Relaxed structures: Mg2CuGaSe4

The Mg and Ga atoms of Mg2CuGaSe4 were arranged in different patterns on the sites that they share. All patterns used one cell of 16 atoms with 6 of these sites, and the atoms and the lattice relaxed.

Mg2CuGaSe4 (Fmm2), relaxed in HSE06 (VASP):
{"group": "Fmm2", "cell": {"a": 8.211, "b": 8.213, "c": 11.495}, "sites": [["Cu", "4a", 0, 0, 0.0001], ["Ga", "4a", 0, 0, 0.5], ["Mg", "8b", 0.25, 0.25, 0.25], ["Se", "8c", 0, 0.2459, 0.6171], ["Se", "8d", 0.2459, 0, 0.3829]]}

Mg2CuGaSe4 (Fmm2), relaxed in PBEsol (Quantum ESPRESSO):
{"group": "Fmm2", "cell": {"a": 8.114, "b": 8.117, "c": 11.512}, "sites": [["Cu", "4a", 0, 0, 0], ["Ga", "4a", 0, 0, 0.5], ["Mg", "8b", 0.25, 0.25, 0.25], ["Se", "8c", 0, 0.2493, 0.1153], ["Se", "8d", 0.2492, 0, 0.8847]]}

Mg2CuGaSe4 (Fmm2), relaxed in r2SCAN (VASP):
{"group": "Fmm2", "cell": {"a": 8.169, "b": 8.175, "c": 11.492}, "sites": [["Cu", "4a", 0, 0, 0.0004], ["Ga", "4a", 0, 0, 0.4999], ["Mg", "8b", 0.25, 0.25, 0.25], ["Se", "8c", 0, 0.248, 0.6165], ["Se", "8d", 0.2483, 0, 0.3834]]}

Mg2CuGaSe4 (C2), relaxed in HSE06 (VASP):
{"group": "C2", "cell": {"a": 8.187, "b": 11.547, "c": 5.789, "beta": 134.99}, "sites": [["Cu", "2a", 0, 0, 0], ["Ga", "2b", 0, 0.75, 0.5], ["Mg", "2a", 0, 0.5, 0], ["Mg", "2b", 0, 0.25, 0.5], ["Se", "4c", 0.2303, 0.8746, 0.9766], ["Se", "4c", 0.2463, 0.6253, 0.516]]}

Mg2CuGaSe4 (C2), relaxed in PBEsol (Quantum ESPRESSO):
{"group": "C2", "cell": {"a": 8.151, "b": 11.411, "c": 5.765, "beta": 134.99}, "sites": [["Cu", "2a", 0, 0, 0], ["Ga", "2b", 0, 0.75, 0.5], ["Mg", "2a", 0, 0.5, 0], ["Mg", "2b", 0, 0.25, 0.5], ["Se", "4c", 0.2264, 0.8767, 0.4758], ["Se", "4c", 0.2494, 0.1233, 0.023]]}

Mg2CuGaSe4 (C2), relaxed in r2SCAN (VASP):
{"group": "C2", "cell": {"a": 8.165, "b": 11.494, "c": 5.774, "beta": 134.98}, "sites": [["Cu", "2a", 0, 0.0004, 0], ["Ga", "2b", 0, 0.75, 0.5], ["Mg", "2a", 0, 0.4998, 0], ["Mg", "2b", 0, 0.25, 0.5], ["Se", "4c", 0.2289, 0.8756, 0.9775], ["Se", "4c", 0.2483, 0.6243, 0.519]]}

Mg2CuGaSe4 (Ama2), relaxed in PBEsol (Quantum ESPRESSO):
{"group": "Ama2", "cell": {"a": 8.108, "b": 8.118, "c": 11.554}, "sites": [["Cu", "4b", 0.25, 0.2511, 0.7495], ["Ga", "4a", 0, 0, 0.9931], ["Mg", "4a", 0, 0, 0.5062], ["Mg", "4b", 0.25, 0.259, 0.2499], ["Se", "4b", 0.25, 0.0128, 0.6302], ["Se", "4b", 0.25, 0.488, 0.623], ["Se", "8c", 0.0125, 0.2452, 0.8741]]}

Mg2CuGaSe4 (Ama2), relaxed in r2SCAN (VASP):
{"group": "Ama2", "cell": {"a": 8.124, "b": 8.136, "c": 11.634}, "sites": [["Cu", "4b", 0.25, 0.2511, 0.7497], ["Ga", "4a", 0, 0, 0.9927], ["Mg", "4a", 0, 0, 0.5065], ["Mg", "4b", 0.25, 0.2597, 0.2498], ["Se", "4b", 0.25, 0.0111, 0.6293], ["Se", "4b", 0.25, 0.4909, 0.6217], ["Se", "8c", 0.0099, 0.2451, 0.8752]]}

Mg2CuGaSe4 (Aem2), relaxed in PBEsol (Quantum ESPRESSO):
{"group": "Aem2", "cell": {"a": 8.144, "b": 8.082, "c": 11.544}, "sites": [["Cu", "4c", 0.2584, 0.25, 0.7507], ["Ga", "4b", 0.5, 0, 0.008], ["Mg", "4a", 0, 0, 0.4928], ["Mg", "4c", 0.2537, 0.25, 0.2509], ["Se", "4c", 0.0118, 0.25, 0.8625], ["Se", "4c", 0.4876, 0.25, 0.8819], ["Se", "8d", 0.2582, 0.0125, 0.6266]]}

Mg2CuGaSe4 (Aem2), relaxed in r2SCAN (VASP):
{"group": "Aem2", "cell": {"a": 8.162, "b": 8.105, "c": 11.614}, "sites": [["Cu", "4c", 0.2552, 0.25, 0.7511], ["Ga", "4b", 0.5, 0, 0.0081], ["Mg", "4a", 0, 0, 0.4927], ["Mg", "4c", 0.2541, 0.25, 0.2505], ["Se", "4c", 0.0079, 0.25, 0.8642], ["Se", "4c", 0.489, 0.25, 0.8826], ["Se", "8d", 0.2583, 0.0103, 0.6254]]}
